Relaxed surfaces of NpAs (Fm-3m)

Miller indices refer to the conventional cell with roughly a = 5.9 Å. A slab's termination, or an adsorbate's site, needn't be the most stable one. Unless it was free, the lattice is the bulk crystal's, which may come from another functional.

A (100) slab (8 As and 8 Np atoms, net moment 31.8 μB), relaxed in RPBE:
16
Lattice="5.9227 0 0 0 5.9227 0 0 0 24.1131" pbc="T T F"
As 2.961 0 7.522
As 0 2.961 7.522
Np 0 0 7.776
Np 2.961 2.961 7.776
Np 2.961 0 10.53
Np 0 2.961 10.53
As 0 0 10.652
As 2.961 2.961 10.652
As 2.961 0 13.461
As 0 2.961 13.461
Np 0 0 13.583
Np 2.961 2.961 13.583
Np 2.961 0 16.337
Np 0 2.961 16.337
As 0 0 16.591
As 2.961 2.961 16.591

A (100) slab with H added as an adsorbate (8 As, 1 H and 8 Np atoms, net moment 30.9 μB), relaxed in RPBE with the first 8 atoms held:
17
Lattice="5.9227 0 0 0 5.9227 0 0 0 24.1131" pbc="T T F"
As 2.961 0 6.272
As 0 2.961 6.272
Np 0 0 6.526
Np 2.961 2.961 6.526
Np 2.961 0 9.28
Np 0 2.961 9.28
As 0 0 9.402
As 2.961 2.961 9.402
As 2.961 0 12.247
As 0 2.961 12.243
Np 0 0 12.317
Np 2.961 2.961 12.317
Np 0 2.961 15.148
As 0 0 15.239
As 2.961 2.961 15.239
Np 2.961 0 15.308
H 2.961 0 17.331

A (100) slab with CO added as an adsorbate (8 As, 1 C, 8 Np and 1 O atoms, net moment 31.7 μB), relaxed in RPBE with the first 8 atoms held:
18
Lattice="5.9227 0 0 0 5.9227 0 0 0 24.1131" pbc="T T F"
As 2.961 0 6.272
As 0 2.961 6.272
Np 0 0 6.526
Np 2.961 2.961 6.526
Np 2.961 0 9.28
Np 0 2.961 9.28
As 0 0 9.402
As 2.961 2.961 9.402
As 2.973 0.005 12.234
As 5.922 2.974 12.245
Np 0.007 0.016 12.333
Np 2.961 2.968 12.338
Np 5.918 2.993 15.137
Np 2.973 0.028 15.21
As 0.014 0.032 15.32
As 2.961 2.989 15.335
C 3.657 5.449 17.566
O 3.978 5.21 18.65
